Relaxed structures: Pm-3m SrMg(110) on Fd-3m MgAl2O4(110)

2 cells of SrMg(110) on 1 of MgAl2O4(110), with [1-10] along [1-10]; the film is strained by −3.5% and −3.5% in the plane and +1.2% along its normal. The learned potential PET-MAD placed the film on the substrate, for up to three pairs of terminations. DFT then relaxed up to 6 Å on each side of the interface, with the rest of the substrate held and the rest of the film rigid, and the same atoms of each slab alone.

The interface (28 Al, 22 Mg, 56 O and 8 Sr atoms), relaxed in r2SCAN+rVV10:
114
Lattice="5.7005 0 0 0 8.0617 0 0 0 44.8" pbc="T T F"
O 3.697 4.549 7.139
O 2.929 1.198 7.344
Al 3.006 3.001 7.472
Mg 2.95 5.984 8.338
O 1.476 2.97 8.402
Mg 5.477 4.125 8.391
O 1.402 7.169 8.547
Al 1.571 0.89 8.618
O 4.378 7.204 8.655
Al 4.166 0.88 8.76
O 4.21 2.736 8.803
O 0.067 0.906 9.679
Al 0.059 6.991 9.831
O 2.78 1.151 9.961
Al 2.868 3.035 10.106
O 2.862 4.902 10.086
O 0.004 5.119 10.059
Mg 0.008 1.99 11.342
O 1.563 3.14 11.4
Al 1.419 5.048 11.366
Al 4.286 5.063 11.38
O 1.259 6.923 11.371
O 4.456 6.942 11.391
Mg 2.849 7.974 11.446
O 4.139 3.13 11.452
O 2.85 4.93 12.654
O 0 5.147 12.654
Al 2.85 3.023 12.807
Al 0 7.054 12.807
O 0 0.899 12.961
O 2.85 1.116 12.961
Al 1.425 1.008 14.232
Al 4.275 1.008 14.232
O 1.578 2.915 14.232
O 4.122 2.915 14.232
Mg 0 4.031 14.232
Mg 2.85 6.046 14.232
O 1.272 7.162 14.232
O 4.429 7.162 14.232
O 0 0.899 15.504
O 2.85 1.116 15.504
Al 2.85 3.023 15.658
Al 0 7.054 15.658
O 2.85 4.93 15.811
O 0 5.147 15.811
Mg 2.85 0 17.083
Mg 0 2.015 17.083
O 1.578 3.131 17.083
O 4.122 3.131 17.083
Al 1.425 5.039 17.083
Al 4.275 5.039 17.083
O 1.272 6.946 17.083
O 4.429 6.946 17.083
O 2.85 4.93 18.354
O 0 5.147 18.354
Al 2.85 3.023 18.508
Al 0 7.054 18.508
O 0 0.899 18.661
O 2.85 1.116 18.661
Al 1.425 1.008 19.933
Al 4.275 1.008 19.933
O 1.578 2.915 19.933
O 4.122 2.915 19.933
Mg 0 4.031 19.933
Mg 2.85 6.046 19.933
O 1.272 7.162 19.933
O 4.429 7.162 19.933
O 0 0.899 21.205
O 2.85 1.116 21.205
Al 2.85 3.023 21.358
Al 0 7.054 21.358
O 2.85 4.93 21.511
O 0 5.147 21.511
Mg 2.852 8.008 22.745
Mg 5.698 2.019 22.785
O 1.571 3.145 22.768
O 4.125 3.138 22.764
Al 4.282 5.046 22.791
Al 1.423 5.051 22.794
O 1.259 6.938 22.781
O 4.444 6.937 22.789
O 2.858 4.929 24.09
O 0.003 5.124 24.087
Al 2.843 3.035 24.151
O 2.852 1.132 24.267
Al 0.011 7.014 24.278
O 0.003 0.917 24.4
Al 1.49 0.95 25.497
Al 4.217 0.935 25.539
O 4.114 2.85 25.561
O 1.54 2.871 25.598
O 1.356 7.191 25.558
O 4.429 7.208 25.605
Mg 5.653 4.044 25.72
Mg 2.915 6.039 25.747
O 2.798 1.06 26.854
Al 2.884 2.952 26.923
O 5.138 4.71 27.473
Sr 0.321 6.845 27.795
Mg 3.475 4.996 28.688
Mg 3.258 0.637 28.789
Sr 0.337 3.01 28.841
Mg 5.676 0.513 31.229
Mg 5.592 5.044 31.489
Sr 2.899 2.789 31.705
Sr 2.805 6.817 31.713
Sr 0.025 2.824 34.515
Sr 0.025 6.855 34.515
Mg 2.881 0.81 34.735
Mg 2.881 4.84 34.735
Mg 0.016 0.811 37.32
Mg 0.016 4.842 37.32
Sr 2.869 2.829 37.691
Sr 2.869 6.86 37.691

The strained slab of Pm-3m SrMg(110) alone (8 Mg and 8 Sr atoms), relaxed in r2SCAN+rVV10:
16
Lattice="5.7005 0 0 0 8.0617 0 0 0 22.4" pbc="T T F"
Sr 5.097 2.833 6.534
Sr 5.097 6.864 6.534
Mg 2.245 0.817 7.105
Mg 2.245 4.848 7.105
Mg 5.107 0.817 9.417
Mg 5.107 4.848 9.417
Sr 2.256 2.832 9.881
Sr 2.256 6.863 9.881
Sr 5.101 2.829 12.686
Sr 5.101 6.86 12.686
Mg 2.256 0.814 12.906
Mg 2.256 4.845 12.906
Mg 5.093 0.816 15.491
Mg 5.093 4.847 15.491
Sr 2.244 2.834 15.861
Sr 2.244 6.865 15.861
